Relaxed point defects in Bi2OS2 (P4/nmm)

Each is one defect in a periodic cell, named by the atoms that it adds and removes. Nearby atoms may have rearranged, and its site needn't be the most stable one. Unless it was free, the lattice is the bulk crystal's, which may come from another functional.

One interstitial Pd atom (Bi32O16PdS32, charge +2, atomic moments summing to 1.5 μB), loosely relaxed in r2SCAN+rVV10:
81
Lattice="7.896 7.896 0 -7.896 7.896 0 0 0 13.9119" pbc="T T T"
Bi 0.83 0.987 1.053
Bi -2.925 8.883 1.13
Bi -2.972 4.895 1.187
Bi 0.922 4.959 1.179
Bi 4.924 4.975 1.187
Bi 0.965 8.883 1.224
Bi 4.873 8.883 1.202
Bi 0.922 12.806 1.179
S -1.018 2.964 2.543
S 6.878 6.906 2.543
S -1.028 6.917 2.581
S 2.944 6.917 2.559
S -1.028 10.848 2.581
S 2.944 10.849 2.559
S 2.95 3.237 2.853
S -4.946 6.632 2.853
Pd -5.258 8.883 3.199
Bi -0.923 2.944 5.055
Bi -0.933 6.917 5.098
Bi 3.006 6.932 5.068
Bi -0.933 10.848 5.098
Bi 3.006 10.834 5.068
Bi -0.924 14.821 5.054
S -6.759 8.883 5.252
S 5.018 8.883 5.44
Bi 3.084 3.097 5.483
S -2.857 4.898 5.55
S 1.059 4.951 5.514
Bi -4.811 6.773 5.483
S -2.87 8.883 5.543
S 1.054 8.883 5.457
S 1.059 12.815 5.513
S -2.857 12.868 5.55
S -0.913 2.952 8.385
S -0.932 6.911 8.409
S 3.018 6.909 8.409
S -0.932 10.855 8.409
S 3.018 10.856 8.409
S -0.913 14.814 8.385
S -4.864 6.891 8.491
S -4.865 10.875 8.491
Bi 0.969 0.987 8.798
Bi -2.932 4.904 8.802
Bi 0.976 4.956 8.786
Bi 4.964 4.965 8.801
Bi -2.913 8.883 8.818
Bi 0.995 8.883 8.778
Bi 4.933 8.883 8.752
Bi 0.976 12.809 8.786
S 0.954 0.987 11.276
S -2.977 4.931 11.31
S 0.953 4.947 11.296
S 4.919 4.939 11.31
S -2.964 8.883 11.317
S 0.961 8.883 11.289
S 4.911 8.883 11.264
S 0.953 12.819 11.296
Bi -1.064 2.984 12.552
Bi 2.927 2.965 12.627
Bi -4.969 6.905 12.627
Bi -1.012 6.909 12.584
Bi 2.914 6.907 12.612
Bi 6.832 6.886 12.552
Bi -1.012 10.857 12.584
Bi 2.914 10.859 12.612
O 6.814 8.883 13.797
O 0.946 2.975 13.85
O -1.025 4.937 13.86
O 2.927 4.926 13.893
O -2.999 6.915 13.89
O 0.948 6.909 13.87
O 4.9 6.899 13.855
O -4.974 8.883 13.87
O -1.001 8.883 13.867
O 2.927 8.883 13.872
O -2.999 10.851 13.89
O 0.948 10.856 13.87
O 4.9 10.866 13.855
O -1.025 12.828 13.86
O 2.927 12.839 13.893
O 0.946 14.791 13.85

One interstitial Pd atom (Bi32O16PdS32, charge +4), relaxed in r2SCAN+rVV10:
81
Lattice="7.896 7.896 0 -7.896 7.896 0 0 0 13.9119" pbc="T T T"
O -0.984 4.934 0.035
O -2.954 6.908 0.026
O 0.977 6.893 0.026
O 4.941 6.901 0.026
O -0.993 8.863 0.04
O 2.955 8.871 0.03
O 6.913 8.875 0.035
O 0.979 10.853 0.023
O 4.931 10.853 0.011
O -0.993 12.841 0.04
O 2.955 12.834 0.029
O 0.976 14.812 0.026
O 0.971 2.959 0.117
O 2.967 4.956 0.135
O -4.929 8.854 0.134
O -2.926 10.853 0.142
Bi -2.99 4.898 1.295
Bi 1.012 8.906 1.302
Bi 4.906 8.908 1.295
Bi 1.011 12.796 1.303
Bi 0.909 5.004 1.353
Bi 5.012 5.012 1.357
Bi -6.986 8.802 1.354
Bi -2.884 8.795 1.356
S -1.033 2.958 2.62
S 2.932 2.958 2.622
S -4.95 6.868 2.633
S -0.997 6.898 2.636
S 2.948 6.944 2.634
S 6.898 6.913 2.636
S -0.961 10.854 2.633
S 2.948 10.854 2.612
Bi -1.036 2.962 5.123
Bi 2.944 2.962 5.104
Bi -4.948 6.879 5.136
Bi 2.946 6.934 5.136
Bi -0.948 10.857 5.136
Bi 2.944 10.86 5.131
Bi -1.009 6.911 5.15
Bi 6.89 6.905 5.15
S 0.967 0.989 5.487
S -2.973 4.938 5.519
S 0.967 4.932 5.489
S -2.985 8.911 5.496
S 0.983 8.87 5.521
S 4.922 8.879 5.519
S -2.984 12.804 5.498
S 0.981 12.844 5.522
S -0.974 2.96 8.41
S 2.952 2.961 8.405
S -4.915 6.92 8.433
S -0.975 6.922 8.449
S 2.982 6.896 8.433
S -0.955 10.857 8.412
S 2.979 10.856 8.444
S -0.977 14.79 8.448
Bi 0.914 0.949 8.635
Bi 0.914 4.971 8.637
Bi -2.909 8.829 8.65
Bi 4.987 4.986 8.653
Bi -2.998 4.923 8.845
Bi 1.003 8.901 8.848
Bi 4.897 8.891 8.849
Bi 1.003 12.809 8.847
S 1.032 1.036 11.202
S 1.032 4.879 11.202
S -2.974 8.905 11.223
S -2.974 12.801 11.224
Bi -4.906 10.853 11.279
S -2.963 4.929 11.353
S 0.989 8.884 11.352
S 4.935 8.882 11.354
S 0.99 12.823 11.352
Bi -1.007 2.955 12.706
Bi -4.939 6.881 12.707
Bi -0.986 6.9 12.739
Bi 2.958 6.928 12.707
Bi -0.975 10.851 12.715
Bi 2.949 10.851 12.651
Bi -0.987 14.803 12.739
Pd -4.926 10.853 13.906

One interstitial Pd atom (Bi32O16PdS32), relaxed in r2SCAN+rVV10:
81
Lattice="7.896 7.896 0 -7.896 7.896 0 0 0 13.9119" pbc="T T T"
O -0.988 8.884 0.005
Bi 0.892 0.988 1.11
Bi -2.942 4.92 1.235
Bi 0.983 4.931 1.239
Bi -2.964 8.884 1.236
Bi 4.918 8.884 1.229
Bi -2.941 12.848 1.235
Bi 0.983 12.837 1.239
Bi 0.979 8.884 1.254
S -0.999 2.96 2.577
S 3.025 3.053 2.637
S -4.871 6.819 2.637
S -0.987 6.913 2.602
S 2.964 6.906 2.593
S 6.897 6.912 2.577
S -0.987 10.854 2.602
S 2.964 10.861 2.593
Pd -5.819 8.884 3.69
Bi -0.956 2.963 5.108
Bi -0.95 6.911 5.118
Bi 2.999 6.912 5.102
Bi -0.95 10.856 5.118
Bi 2.999 10.856 5.101
Bi -0.956 14.805 5.108
Bi 3.029 3.029 5.215
Bi -4.867 6.843 5.215
S -2.903 4.915 5.532
S 1.012 4.93 5.48
S 1.029 8.884 5.482
S 4.947 8.884 5.47
S 1.012 12.837 5.48
S -2.903 12.854 5.532
S -2.876 8.884 5.567
S 0.855 0.988 5.719
S -0.963 2.961 8.45
S -0.953 6.906 8.443
S 2.986 6.907 8.432
S -0.953 10.862 8.443
S 2.986 10.861 8.432
S -4.901 6.915 8.484
S -4.9 10.853 8.485
S -0.963 14.807 8.45
Bi -2.941 4.931 8.794
Bi 0.998 4.937 8.791
Bi -6.899 8.884 8.847
Bi -2.934 8.884 8.807
Bi 1.003 8.884 8.797
Bi 4.944 8.884 8.777
Bi -2.94 12.838 8.794
Bi 0.998 12.83 8.791
S 0.984 0.988 11.346
S -2.955 4.939 11.31
S 0.99 4.94 11.302
S -2.944 8.884 11.323
S 0.993 8.884 11.306
S 4.932 8.884 11.286
S -2.955 12.829 11.31
S 0.99 12.828 11.301
Bi -1.027 2.99 12.602
Bi -0.994 6.919 12.65
Bi 6.869 6.881 12.602
Bi -0.994 10.849 12.65
Bi 2.967 2.967 12.654
Bi -4.929 6.905 12.653
Bi 2.941 6.906 12.651
Bi 2.941 10.862 12.651
O 6.844 8.884 13.834
O -2.97 2.97 13.885
O 0.97 2.982 13.872
O -4.939 4.939 13.907
O -0.992 4.939 13.896
O 2.958 4.932 13.908
O -2.959 6.914 13.898
O 0.983 6.912 13.903
O 4.926 6.902 13.884
O -4.939 8.884 13.908
O 2.957 8.884 13.903
O -2.958 10.854 13.898
O 0.983 10.855 13.903
O -0.992 12.828 13.895
O 0.97 14.786 13.871

One interstitial Pd atom (Bi32O16PdS32, charge +1, atomic moments summing to 0.8 μB), relaxed in r2SCAN+rVV10:
81
Lattice="7.896 7.896 0 -7.896 7.896 0 0 0 13.9119" pbc="T T T"
Bi 0.85 0.987 1.095
Bi -2.971 4.914 1.206
Bi 0.933 4.955 1.206
Bi 4.925 4.956 1.206
Bi -2.943 8.883 1.163
Bi 0.965 8.883 1.224
Bi 4.881 8.883 1.2
Bi 0.933 12.811 1.206
S -1.01 2.975 2.548
S 6.886 6.895 2.548
S -1.025 6.92 2.583
S 2.937 6.922 2.567
S -1.025 10.845 2.583
S 2.937 10.843 2.567
S 2.939 3.281 2.781
S -4.957 6.588 2.781
Pd -5.218 8.883 3.235
Bi -0.918 2.95 5.052
Bi -0.953 6.924 5.101
Bi 2.996 6.931 5.075
Bi -0.953 10.841 5.101
Bi 2.996 10.835 5.075
Bi -0.918 14.816 5.052
S -6.778 8.883 5.204
Bi 3.065 3.109 5.343
Bi -4.831 6.76 5.343
S 5.024 8.883 5.433
S -2.857 4.891 5.54
S 1.037 4.975 5.539
S 1.045 8.883 5.459
S 1.037 12.791 5.539
S -2.857 12.875 5.54
S -2.883 8.883 5.552
S -0.914 2.952 8.392
S -0.936 6.912 8.419
S 3.019 6.909 8.408
S -0.936 10.854 8.419
S 3.02 10.857 8.408
S -0.914 14.814 8.392
S -4.87 6.894 8.465
S -4.869 10.872 8.465
Bi 0.984 0.987 8.792
Bi -2.942 4.914 8.795
Bi 0.985 4.954 8.789
Bi 4.954 4.956 8.795
Bi -2.933 8.883 8.809
Bi 0.996 8.883 8.778
Bi 4.935 8.883 8.756
Bi 0.985 12.811 8.789
S 0.964 0.987 11.274
S -2.974 4.933 11.307
S 0.961 4.946 11.302
S 4.922 4.937 11.307
S -2.97 8.883 11.314
S 0.965 8.883 11.291
S 4.92 8.883 11.267
S 0.961 12.82 11.302
Bi -1.056 2.987 12.577
Bi 2.928 2.964 12.638
Bi -4.968 6.905 12.637
Bi -1.012 6.91 12.601
Bi 2.917 6.904 12.622
Bi 6.839 6.883 12.577
Bi -1.012 10.856 12.601
Bi 2.917 10.862 12.622
O 6.825 8.883 13.815
O 0.95 2.974 13.865
O -1.024 4.941 13.863
O 2.934 4.931 13.896
O -2.996 6.918 13.894
O 0.955 6.921 13.868
O 4.904 6.905 13.861
O -4.973 8.883 13.878
O -1.007 8.883 13.881
O 2.935 8.883 13.878
O -2.996 10.848 13.894
O 0.955 10.844 13.868
O 4.904 10.86 13.861
O -1.024 12.824 13.863
O 2.934 12.835 13.896
O 0.949 14.792 13.865

One interstitial Pd atom (Bi32O16PdS32, charge +3, atomic moments summing to 0.7 μB), loosely relaxed in r2SCAN+rVV10:
81
Lattice="7.896 7.896 0 -7.896 7.896 0 0 0 13.9119" pbc="T T T"
Bi 0.787 0.987 1.066
Bi -2.894 8.883 1.126
Bi -2.993 4.912 1.201
Bi 0.907 4.96 1.185
Bi 4.903 4.957 1.201
Bi 0.975 8.882 1.237
Bi 4.851 8.883 1.2
Bi 0.906 12.806 1.185
S -1.048 2.996 2.543
S 6.848 6.874 2.543
S -1.046 6.938 2.575
S 2.918 6.908 2.566
S -1.046 10.828 2.576
S 2.918 10.858 2.566
S 2.936 3.286 2.862
S -4.96 6.584 2.862
Pd -5.042 8.883 3.035
S -6.539 8.883 4.885
Bi -0.912 2.955 5.034
Bi -0.912 14.812 5.034
Bi -0.946 6.932 5.086
Bi 2.999 6.946 5.067
Bi -0.947 10.834 5.086
Bi 2.999 10.819 5.067
S 5.083 8.883 5.44
Bi 3.069 3.135 5.455
S -2.787 4.863 5.549
Bi -4.827 6.735 5.455
S 1.08 8.884 5.48
S -2.786 12.903 5.55
S 1.099 4.984 5.592
S -2.833 8.884 5.552
S 1.099 12.781 5.591
S -0.902 2.958 8.404
S -0.923 6.917 8.417
S 3.032 6.911 8.415
S -0.923 10.849 8.416
S 3.032 10.855 8.415
S -0.902 14.808 8.404
S -4.857 6.886 8.498
S -4.857 10.88 8.498
Bi 0.977 0.987 8.811
Bi -2.937 4.907 8.814
Bi 0.984 4.957 8.802
Bi 4.958 4.963 8.814
Bi -2.929 8.883 8.825
Bi 1.003 8.883 8.796
Bi 4.929 8.883 8.761
Bi 0.984 12.808 8.803
S 0.941 0.987 11.281
S -2.989 4.946 11.316
S 0.941 4.946 11.309
S 4.908 4.924 11.316
S -2.981 8.883 11.318
S 0.952 8.883 11.298
S 4.899 8.883 11.264
S 0.941 12.819 11.309
Bi -1.095 2.994 12.561
Bi 2.9 2.955 12.645
Bi -4.996 6.915 12.645
Bi -1.016 6.896 12.582
Bi 2.901 6.9 12.615
Bi 6.801 6.875 12.561
Bi -1.016 10.869 12.582
Bi 2.901 10.865 12.615
O 6.785 8.883 13.803
O 0.915 2.97 13.856
O -1.046 4.947 13.859
O 2.912 4.915 13.898
O -3.009 6.94 13.901
O 0.94 6.918 13.866
O 4.881 6.895 13.862
O -5.004 8.883 13.894
O -1.026 8.883 13.884
O 2.921 8.883 13.874
O -3.009 10.826 13.901
O 0.94 10.847 13.866
O 4.881 10.871 13.862
O -1.046 12.818 13.859
O 2.912 12.85 13.898
O 0.915 14.795 13.856
